Relaxed structures from a DFT study of an interstitial O2 molecule in amorphous Ga-Zn oxide (Ga:Zn = 2:1)

They can include metastable forms and reference structures, such as a clean host or a free molecule. Learned potentials proposed many of the starting structures, and made any amorphous part.

A periodic cell (Ga48O98Zn24, charge -2), relaxed in HSE06:
170
Lattice="12.835 0 0 0 12.835 0 0 0 12.835" pbc="T T T"
O 1.112 0.025 0.049
Ga 4.913 2.232 0.022
Ga 12.203 6.395 0.007
Ga 10.818 3.377 0.133
Ga 9.042 8.002 0.054
O 1.394 10.012 0.237
O 3.704 8.235 0.403
O 6.647 2.463 0.543
O 2.922 5.421 0.645
O 9.358 9.85 0.63
O 11.572 12.125 0.566
O 8.928 0.288 0.674
Ga 1.821 1.545 0.717
O 9.114 3.594 0.711
O 5.615 5.932 0.853
O 10.813 7.274 0.853
Ga 3.235 9.944 0.855
O 0.685 7.095 1.08
Ga 0.257 11.219 1.142
O 3.558 1.808 1.175
Ga 4.044 6.791 1.469
Ga 7.504 1.104 1.57
O 8.517 6.978 1.564
O 6.172 12.72 1.62
Zn 10.605 0.446 1.945
O 11.109 2.509 1.94
Zn 1.549 5.547 1.944
O 12.026 9.815 1.938
Ga 6.844 6.605 2.037
Ga 0.044 8.246 2.333
Ga 10.222 10.039 2.257
O 1.046 1.743 2.455
Ga 10.12 6.918 2.597
O 5.514 7.802 2.582
O 3.602 10.558 2.567
Zn 9.515 3.442 2.841
O 0.073 4.778 2.811
O 1.043 11.667 2.794
Ga 12.581 3.007 2.914
O 4.963 3.82 2.885
O 8.076 2.1 2.974
O 9.856 11.678 2.953
Zn 5 12.004 2.967
Zn 3.695 2.327 3.054
O 3.136 6.317 3.093
Zn 6.741 3.47 3.401
O 7.214 5.427 3.434
O 1.518 8.684 3.351
O 9.583 8.678 3.353
O 10.207 5.258 3.512
O 11.815 7.306 3.488
Ga 0.555 0.364 3.686
Ga 2.118 10.382 3.681
O 11.578 0.594 3.903
O 4.468 0.79 3.889
Ga 4.06 4.938 3.983
Ga 5.669 8.978 3.96
O 6.14 10.754 4.019
O 2.732 3.648 4.209
Ga 12.104 5.699 4.335
Zn 2.061 7.273 4.548
Ga 10.193 12.042 4.723
O 12.609 3.058 4.791
O 7.098 8.042 4.848
Ga 6.772 6.18 5.038
Ga 8.74 8.931 4.971
O 9.62 3.069 5.115
O 0.964 5.694 5.218
O 4.367 8.996 5.23
O 1.348 0.537 5.301
Ga 5.421 1.343 5.341
O 6.623 2.771 5.251
Ga 1.341 3.845 5.348
O 4.978 5.87 5.306
O 8.678 10.759 5.303
O 2.178 10.606 5.45
Zn 9.636 4.947 5.469
Zn 11.194 1.908 5.567
Ga 6.963 11.323 5.585
O 9.49 0.576 5.831
Ga 8.221 2.012 5.819
O 11.467 11.314 5.794
O 6.827 0.288 5.962
O 11.259 5.812 6.066
Ga 2.888 0.639 6.302
O 7.951 5.514 6.257
Ga 3.96 10.494 6.276
O 4.282 12.298 6.29
O 4.071 2.079 6.391
O 2.497 7.355 6.429
Zn 4.414 7.466 6.431
O 9.542 8.419 6.497
O 12.575 8.566 6.64
Zn 0.126 12.385 6.62
Zn 11.019 9.727 6.789
Zn 1.458 9.308 6.887
O 6.011 10.561 7.047
O 1.842 3.928 7.107
O 11.839 1.058 7.302
Ga 1.946 5.799 7.32
Ga 11.978 6.985 7.307
Zn 10.004 12.817 7.614
O 8.103 2.799 7.652
Ga 7.526 4.582 7.829
O 3.052 10.071 7.839
O 1.984 0.463 7.91
Zn 9.048 7.263 7.892
O 5.575 7.467 7.941
Zn 5.823 12.427 7.876
Zn 4.79 2.962 7.963
O 0.48 11.061 8.075
O 5.739 4.593 8.29
O 0.509 6.316 8.375
Zn 1.893 2.467 8.541
Zn 6.075 9.241 8.503
O 10.417 10.985 8.493
O 10.846 7.59 8.649
O 7.968 12.522 8.58
Ga 2.291 11.587 8.671
O 5.985 1.426 8.774
O 3.047 6.026 8.807
O 8.403 5.804 8.865
Ga 4.872 6.101 8.96
Ga 7.893 1.549 9.072
Ga 11.792 1.541 9.103
O 9.977 1.283 9.191
O 4.21 12.206 9.278
O 3.564 2.518 9.44
Ga 12.051 11.099 9.411
Ga 8.796 11.16 9.517
O 7.778 9.645 9.565
O 0.345 2.541 9.656
Ga 4.534 1.076 9.938
Ga 1.426 6.55 10.013
O 12.237 12.755 10.218
O 11.243 4.069 10.264
Ga 11.285 7.953 10.361
O 5.188 9.35 10.378
O 2.022 10.993 10.416
O 12.249 9.625 10.557
Zn 8.966 5.742 10.696
O 2.169 8.113 10.668
Zn 3.989 10.893 10.697
O 1.575 4.913 10.833
O 4.944 6.397 10.773
O 8.04 1.938 10.902
Ga 0.105 3.75 11.088
O 12.598 6.931 11.11
O 9.592 11.793 11.069
Zn 9.701 0.949 11.162
O 10.188 4.255 11.232
O 9.741 7.502 11.218
Ga 6.855 9.434 11.221
Ga 1.202 9.572 11.225
Zn 4.034 8.016 11.311
O 7.378 4.809 11.506
O 4.956 0.846 11.678
O 4.542 3.801 11.931
Ga 12.341 0.298 12.027
O 11.306 1.824 11.992
Ga 5.714 5.301 11.983
O 7.112 11.092 12.01
Ga 2.75 4.268 12.099
Ga 7.914 3.223 12.212
O 1.523 2.876 12.333
O 7.297 8.087 12.279
O 4.14 11.002 12.58
Ga 8.787 11.442 12.694
Zn 5.644 12.134 12.721
O 12.274 4.528 12.802
